Relaxed point defects in TlGeF5 (C2/c)

Each is one defect in a periodic cell, named by the atoms that it adds and removes. Nearby atoms may have rearranged, and its site needn't be the most stable one. Unless it was free, the lattice is the bulk crystal's, which may come from another functional.

O in place of one F atom (F39Ge8OTl8, charge -1), loosely relaxed in r2SCAN:
56
Lattice="-7.3873 0 -7.3402 0.3232 -7.6935 -7.391 -0.3232 -7.6935 7.391" pbc="T T T"
F -5.52 -8.086 -11.177
F -6.805 -5.982 -10.563
F -7.153 -8.143 -9.18
Tl -3.551 -7.516 -9.238
F -4.008 -9.884 -7.82
F -1.459 -8.096 -7.552
Ge -3.551 -11.543 -7.373
Ge -7.36 -7.716 -7.372
F -5.268 -12 -7.319
F -5.259 -4.278 -7.289
Ge 0.254 -7.609 -7.223
F -5.615 -7.315 -7.241
F -7.001 -9.414 -6.967
F -3.079 -5.503 -6.937
F -7.053 -1.653 -6.907
F -3.611 -11.02 -5.526
Tl -3.425 -7.855 -5.504
O -0.011 -7.039 -5.542
F -3.57 -3.322 -5.52
F -4.153 -13.203 -4.129
F -0.317 -9.353 -4.062
F -4.136 -5.509 -4.134
Ge 0.119 -7.614 -3.85
F -1.996 -11.976 -3.695
Ge -3.721 -11.536 -3.677
F -5.797 -8.085 -3.741
F -1.971 -4.302 -3.683
Ge -3.692 -3.849 -3.675
F -5.414 -3.398 -3.663
F -5.443 -11.105 -3.649
Ge -7.545 -7.71 -3.606
F -1.609 -7.273 -3.424
F -7.145 -5.991 -3.319
F -3.283 -9.872 -3.229
F -3.249 -2.189 -3.217
Tl 0.079 -3.557 -1.858
F -3.83 -12.055 -1.829
Tl 0.075 -11.256 -1.835
F -7.515 -8.133 -1.79
Tl -3.847 -7.504 -1.813
F -3.812 -4.375 -1.831
F -0.418 -13.67 -0.521
F -4.323 -9.868 -0.409
F -0.341 -5.999 -0.356
F -2.144 -11.086 -0.07
F -1.725 -8.092 -0.082
Ge -3.861 -11.533 0.018
F -2.153 -3.404 -0.04
F -6.008 -7.26 0.113
F -3.411 -5.51 0.462
Tl -0.119 -12.019 1.836
F -0.173 -7.295 1.845
Tl -3.957 -7.87 1.863
Tl -0.105 -4.026 1.85
F -0.563 -9.407 3.363
F -1.905 -7.308 3.775

O in place of one F atom (F39Ge8OTl8, charge +1), loosely relaxed in r2SCAN:
56
Lattice="-7.3873 0 -7.3402 0.3232 -7.6935 -7.391 -0.3232 -7.6935 7.391" pbc="T T T"
Ge -6.999 -7.579 -14.338
F -5.613 -7.854 -11.263
F -7.173 -5.909 -10.51
F -7.118 -8.063 -9.176
Tl -3.482 -7.66 -9.16
F -4.194 -10.063 -8.022
F -5.301 -12.244 -7.573
F -5.212 -4.214 -7.54
Ge -7.249 -7.675 -7.346
F -5.452 -7.359 -7.064
F -6.933 -9.388 -7
F -3.209 -5.556 -6.843
F -2.491 -8.291 -6.642
F -3.938 -11.154 -5.6
Tl -7.271 -11.751 -5.46
O -0.201 -6.934 -5.513
F -3.81 -3.343 -5.526
Tl -3.606 -7.31 -5.279
F -5.407 -8.009 -4.235
F -4.281 -5.53 -4.19
F -4.054 -13.232 -3.99
F -0.334 -9.279 -4.013
F -2.042 -4.433 -3.996
F -1.96 -11.853 -3.915
Ge 0.013 -7.546 -3.815
Ge -3.696 -11.513 -3.709
Ge -7.246 -7.743 -3.666
Ge -3.668 -3.819 -3.69
F -1.892 -7.335 -3.626
F -3.34 -9.788 -3.465
F -5.369 -3.383 -3.516
F -5.421 -11.206 -3.407
F -6.824 -6.045 -3.381
F -3.07 -2.212 -3.265
F -6.768 -8.281 -2.032
Tl 0.071 -11.166 -1.883
F -3.614 -4.468 -1.928
Tl -0.022 -3.542 -1.898
F -3.48 -11.941 -1.799
Tl -3.861 -7.568 -1.624
F -0.758 -14.347 -0.811
F -4.129 -9.807 -0.354
F -0.094 -5.947 -0.329
F -1.624 -7.989 -0.08
Ge -3.82 -11.516 0.016
Ge -3.951 -3.935 -0.033
F -2.267 -3.386 0.046
F -2.087 -11.221 0.232
F -0.119 -1.598 0.227
F -5.934 -7.311 0.345
F -3.412 -5.577 0.409
F -0.131 -7.231 1.838
Tl -0.145 -4.072 1.809
Tl -3.576 -7.803 2.048
F -0.171 -9.419 3.167
F -1.592 -7.454 3.961

O in place of one F atom (F39Ge8OTl8, atomic moments summing to 0.8 μB), relaxed in r2SCAN:
56
Lattice="-7.3873 0 -7.3402 0.3232 -7.6935 -7.391 -0.3232 -7.6935 7.391" pbc="T T T"
O -7.002 -6.942 -12.882
Ge -7.218 -7.57 -11.134
F -5.485 -7.983 -10.934
F -6.87 -5.87 -10.577
Tl -7.265 -11.213 -9.225
Tl -3.393 -7.541 -9.204
F -4.046 -9.929 -7.809
Ge -3.567 -11.574 -7.359
Ge -7.379 -7.721 -7.367
F -5.627 -7.38 -7.436
F -1.414 -7.958 -7.286
F -5.269 -4.14 -7.296
Ge -3.508 -3.873 -7.35
Ge -7.372 -15.268 -7.248
F -5.32 -12.001 -7.184
F -7.031 -9.445 -7.047
F -3.227 -5.583 -6.961
F -6.991 -1.594 -6.895
Tl -7.33 -12.344 -5.493
F -3.558 -11.059 -5.525
Tl -3.669 -7.909 -5.499
F -7.345 -7.335 -5.489
F -3.554 -3.365 -5.5
F -0.204 -9.276 -4.179
F -4.028 -13.272 -4.104
F -4.123 -5.538 -4.101
F -5.519 -11.306 -3.837
Ge -3.738 -11.572 -3.684
F -1.587 -7.212 -3.728
F -1.94 -4.328 -3.697
Ge -3.674 -3.875 -3.665
F -5.393 -3.402 -3.677
F -1.981 -11.848 -3.623
F -5.808 -8.068 -3.529
F -3.514 -9.866 -3.263
F -7.227 -5.992 -3.303
F -3.21 -2.231 -3.186
F -0.016 -8.088 -1.892
F -3.861 -12.04 -1.832
Tl -3.706 -7.477 -1.822
F -3.865 -4.403 -1.812
Tl 0.039 -3.512 -1.82
F -0.36 -13.563 -0.43
F -4.089 -9.861 -0.379
F -0.346 -5.999 -0.318
F -5.95 -7.245 -0.124
F -2.166 -3.439 -0.066
F -2.057 -11.315 0.056
F -1.74 -8.068 0.082
F -3.463 -5.551 0.451
Tl -3.998 -7.952 1.853
Tl -0.093 -4.025 1.85
F -0.488 -9.438 3.377
F -1.914 -7.365 3.593
Ge -0.168 -7.715 3.721
F -0.37 -8.083 5.58

O in place of one F atom (F39Ge8OTl8, charge +3), loosely relaxed in r2SCAN:
56
Lattice="-7.3873 0 -7.3402 0.3232 -7.6935 -7.391 -0.3232 -7.6935 7.391" pbc="T T T"
Ge -7.113 -7.693 -10.884
F -5.299 -8.014 -10.791
F -6.744 -5.978 -10.672
Tl -3.242 -8.175 -9.322
Tl -7.231 -3.642 -9.236
F -7.063 -8.053 -8.95
O -4.194 -6.787 -8.1
F -3.954 -9.884 -7.938
F -1.494 -8.228 -7.593
F -3.104 -6.004 -7.541
F -5.182 -11.997 -7.36
Ge 0.259 -7.748 -7.354
F -5.171 -4.41 -7.117
F -7.057 -1.736 -6.933
F -6.435 -8.732 -6.624
F -3.514 -11.059 -5.601
Tl -7.397 -11.867 -5.477
F 0.165 -7.386 -5.458
F -3.566 -3.275 -5.541
Tl -3.586 -8.036 -5.368
F -4.165 -5.527 -4.245
F -4.144 -13.177 -4.041
F -6.057 -7.994 -3.928
F -5.462 -11.035 -3.837
F 0.013 -9.414 -3.825
F -1.968 -4.252 -3.754
Ge -3.744 -11.483 -3.711
Ge -3.693 -3.91 -3.733
F -2.026 -11.904 -3.585
F -5.342 -3.316 -3.633
F -1.465 -7.384 -3.399
F -3.348 -9.793 -3.312
F -7.493 -6.008 -3.279
F -3.166 -2.152 -3.209
Tl -4.057 -7.407 -1.964
F -3.752 -4.385 -1.899
F -4.041 -11.815 -1.807
Tl 0.052 -11.447 -1.813
F -7.524 -8.185 -1.781
F -0.556 -13.777 -0.287
F -4.413 -9.647 -0.339
F -1.82 -8.353 -0.18
F -0.06 -5.983 -0.166
F -2.106 -3.374 -0.148
F -2.267 -11.418 0.008
Ge -3.994 -11.297 -0.032
Ge -3.79 -3.898 -0.031
Ge -0.266 -7.669 0.119
F -6.062 -7.26 0.104
F -3.294 -5.561 0.354
Tl -4.093 -7.645 1.819
F -0.782 -7.244 1.897
Tl -0.205 -3.947 1.954
F -0.831 -9.381 3.361
Ge -0.383 -7.721 3.747
F -2.182 -7.414 4.171

O in place of one F atom (F39Ge8OTl8, charge +2, atomic moments summing to 0.9 μB), relaxed in r2SCAN:
56
Lattice="-7.3873 0 -7.3402 0.3232 -7.6935 -7.391 -0.3232 -7.6935 7.391" pbc="T T T"
F -6.859 -7.368 -12.843
F -5.575 -7.985 -10.657
O -6.914 -5.95 -10.65
Tl -3.281 -7.43 -9.197
Tl -7.123 -3.442 -9.057
F -4.022 -9.872 -7.8
F -5.706 -7.27 -7.681
Ge -3.647 -11.547 -7.367
Ge -3.575 -3.846 -7.332
F -1.437 -7.963 -7.167
F -5.417 -11.843 -7.093
F -3.2 -5.553 -7.062
F -7.057 -1.672 -7.077
F -6.902 -9.346 -7.012
F -5.298 -4.152 -7.017
Tl -7.391 -11.26 -5.744
Tl -3.801 -7.95 -5.581
F -3.461 -11.081 -5.531
F -7.098 -7.206 -5.498
F -3.345 -3.455 -5.399
F -4.161 -13.215 -4.051
F -5.568 -11.139 -3.984
F -0.136 -9.494 -4.013
F -3.675 -5.565 -3.997
F -1.642 -7.466 -3.949
F -0.572 -5.125 -3.907
F -5.398 -3.184 -3.831
Ge -3.818 -11.522 -3.682
Ge 0.084 -7.763 -3.687
Ge -7.526 -7.613 -3.667
Ge -3.838 -3.887 -3.641
F -2.086 -11.902 -3.47
F -5.824 -8.02 -3.381
F -3.521 -9.825 -3.291
F -7.187 -5.893 -3.291
F -2.547 -2.878 -3.102
Tl -0.007 -11.41 -1.912
F -4.236 -4.36 -1.861
F -4.143 -11.903 -1.815
F -0.325 -8.127 -1.818
Tl -3.614 -7.585 -1.736
F -0.5 -5.939 -0.326
F -2.241 -3.561 -0.254
F -0.371 -13.572 -0.155
F -4.234 -9.822 -0.21
F -6.007 -7.31 -0.206
F -2.131 -11.201 -0.096
Ge -0.024 -15.326 0.015
Ge -0.024 -7.616 -0.007
F -1.691 -8.09 0.374
F -3.656 -5.56 0.37
Tl -0.407 -4.04 1.771
Tl -4.161 -7.825 1.873
F -0.442 -9.35 3.233
F -1.85 -7.252 3.392
F -0.571 -7.975 5.507
